Relaxed surfaces of Ni2PdS4 (Imma)

Miller indices refer to the conventional cell with roughly a = 6.7 Å, b = 6.8 Å, c = 9.6 Å. A slab's termination, or an adsorbate's site, needn't be the most stable one. Unless it was free, the lattice is the bulk crystal's, which may come from another functional.

A (110) slab (12 Ni, 6 Pd and 24 S atoms, net moment 0.5 μB), relaxed in r2SCAN+rVV10 with the first 14 atoms held:
42
Lattice="6.7959 0 0 -0.0233 6.7958 0 0 0 27.556" pbc="T T F"
S 6.764 3.398 11.937
S 6.758 0.109 12.042
Ni 5.141 1.749 12.021
S 3.524 3.39 12.001
Pd 5.13 5.147 12.021
S 3.518 0.101 12.106
Ni 1.738 3.465 13.221
S 5.108 1.696 14.335
Pd 0.067 0.067 14.42
Ni 3.465 0.067 14.42
S 1.819 1.679 14.44
S 5.087 5.251 14.399
S 1.799 5.234 14.504
Ni 5.169 3.465 15.619
S 3.221 3.52 7.21
S 0.161 6.733 7.179
S 3.273 6.739 7.197
Pd 1.729 1.697 7.321
S 0.211 3.503 7.359
Ni 1.715 5.158 7.451
Ni 5.145 0.02 8.374
Ni 0.06 3.429 9.64
Pd 3.401 3.43 9.611
S 5.185 5.026 9.622
S 1.67 1.804 9.677
S 5.186 1.807 9.671
S 1.668 5.06 9.685
Ni 1.751 0.053 10.869
S 3.388 0.021 16.745
S 0.202 0.013 16.828
Pd 1.793 1.816 16.842
S 0.153 3.536 16.782
Ni 1.782 5.133 16.825
S 3.429 3.536 16.864
Ni 5.141 0.046 17.963
Ni 0.086 3.471 19.025
Pd 3.651 3.462 19.215
S 1.654 5.06 19.161
Ni 0.314 0.06 19.321
S 5.416 1.79 19.316
S 1.647 1.892 19.286
S 5.413 5.133 19.364

A (001) slab (12 Ni, 6 Pd and 24 S atoms, net moment 0.8 μB), relaxed in r2SCAN+rVV10 with the first 14 atoms held:
42
Lattice="6.8176 0 0 0 6.7507 0 0 0 27.6093" pbc="T T F"
S 1.704 1.716 11.954
S 1.704 5.034 11.954
Pd 0 3.375 12.057
Pd 3.409 3.375 12.057
S 5.113 1.716 12.16
S 5.113 5.034 12.16
Ni 1.704 0 13.272
S 3.529 3.375 14.45
S 6.698 3.375 14.45
S 3.529 0 14.478
S 6.698 0 14.478
Ni 5.113 1.688 14.464
Ni 5.113 5.063 14.464
Ni 1.704 3.375 15.656
S 5.113 1.616 7.127
S 5.113 5.135 7.127
Pd 3.433 0 7.354
Pd 6.794 0 7.354
S 1.704 1.595 7.399
S 1.704 5.156 7.399
Ni 5.113 3.375 8.43
S 0.133 3.375 9.647
S 3.276 3.375 9.647
S 0.117 0 9.74
S 3.292 0 9.74
Ni 1.704 1.66 9.666
Ni 1.704 5.09 9.666
Ni 5.113 0 10.871
Pd 0.086 0 16.842
Pd 3.323 0 16.842
S 1.704 1.701 16.911
S 1.704 5.049 16.911
S 5.113 1.639 17.027
S 5.113 5.112 17.027
Ni 5.113 3.375 18.356
Ni 5.113 0 18.68
Ni 1.704 1.737 19.147
Ni 1.704 5.013 19.147
S 0.212 3.375 19.419
S 3.197 3.375 19.419
S 0.279 0 19.514
S 3.13 0 19.514

A (010) slab (16 Ni, 8 Pd and 32 S atoms, net moment 0.2 μB), relaxed in r2SCAN+rVV10 with the first 28 atoms held:
56
Lattice="6.7507 0 0 0 9.6272 0 0 0 26.3308" pbc="T T F"
Ni 3.375 1.215 10.549
Ni 0 3.599 10.549
S 1.716 4.917 10.549
S 5.034 4.917 10.549
Ni 1.688 7.22 10.549
Ni 5.063 7.22 10.549
S 1.659 9.524 10.549
S 5.092 9.524 10.549
S 0 7.234 12.133
S 3.375 7.206 12.133
Pd 0 0 12.253
Pd 3.375 4.814 12.253
S 0 2.393 12.373
S 3.375 2.421 12.373
S 1.659 0.103 13.958
S 5.092 0.103 13.958
Ni 1.688 2.407 13.958
Ni 5.063 2.407 13.958
S 1.716 4.71 13.958
S 5.034 4.71 13.958
Ni 0 6.028 13.958
Ni 3.375 8.412 13.958
S 0 2.393 15.542
S 3.375 2.421 15.542
Pd 0 0 15.662
Pd 3.375 4.814 15.662
S 0 7.234 15.782
S 3.375 7.206 15.782
S 1.683 0.276 7.04
S 5.068 0.276 7.039
S 1.692 4.537 7.04
S 5.058 4.538 7.039
Ni 1.688 2.407 7.499
Ni 5.063 2.407 7.496
Ni 0.001 5.673 7.561
Ni 3.375 8.768 7.561
Pd 0 0.071 8.763
S 3.376 2.385 8.804
S 6.75 2.428 8.804
Pd 3.376 4.743 8.763
S 3.376 7.172 8.954
S -0.001 7.269 8.954
Ni 3.375 1.209 17.297
Ni 0 3.605 17.297
S 5.121 4.977 17.344
Ni 1.688 7.22 17.342
Ni 5.063 7.22 17.322
S 5.005 9.464 17.344
S 1.675 4.883 17.389
S 1.701 9.558 17.389
Pd 6.609 0.13 18.936
Pd 3.517 4.683 18.936
S 3.368 7.006 18.871
S 0.008 7.435 18.871
S 3.999 2.394 19.086
S 6.127 2.42 19.086

A (121) slab (16 Ni, 8 Pd and 32 S atoms, net moment 0.1 μB), relaxed in r2SCAN+rVV10 with the first 23 atoms held:
56
Lattice="6.7959 0 0 3.4662 11.2357 0 0 0 25.2581" pbc="T T F"
S 1.814 0.526 10.723
S 5.054 0.491 10.669
S 3.401 6.012 10.786
S 6.908 6.072 10.873
Ni 3.482 8.147 11.126
Ni 1.755 4.563 11.492
Pd 5.153 4.563 11.492
Pd 6.886 10.181 11.492
Ni 6.824 0.978 11.858
S 3.398 3.054 12.111
S 6.905 3.114 12.199
S 5.251 8.635 12.315
S 8.492 8.6 12.261
Ni 6.874 7.108 12.943
S 5.257 5.616 13.625
S 8.497 5.581 13.57
S 6.844 11.102 13.687
S 3.555 11.162 13.774
Ni 3.459 2.002 14.027
Pd 6.863 4.035 14.393
Ni 5.198 9.653 14.393
Pd 8.596 9.653 14.393
Ni 3.471 6.069 14.76
S 6.696 0.687 7.702
S 8.599 6.436 7.655
S 5.114 6.496 7.764
S 3.472 0.812 8.043
Pd 3.466 4.805 8.291
Ni 6.859 2.583 8.637
Pd 5.148 10.621 8.587
Ni 8.58 10.664 8.682
Ni 6.897 6.953 8.877
Ni 3.397 7.187 8.888
S 6.928 9.173 9.2
S 5.049 3.414 9.331
S 3.401 9.267 9.264
S 1.838 3.479 9.377
Ni 3.434 1.954 10.056
S 6.806 8.148 14.995
S 3.53 8.189 15.046
S 1.707 2.462 15.137
S 5.242 2.467 15.139
Ni 6.889 0.984 15.829
S 5.091 10.561 16.547
S 6.915 4.952 16.642
S 8.754 10.737 16.575
S 3.724 5.229 16.792
Ni 6.655 7.13 16.945
Ni 3.417 0.299 17.234
Ni 5.247 3.554 17.165
Pd 3.289 8.867 17.301
Pd 1.943 3.652 17.371
S 6.91 2.183 17.778
S 4.638 6.914 17.865
S 3.684 2.255 18.094
S 8.204 7.855 18.133
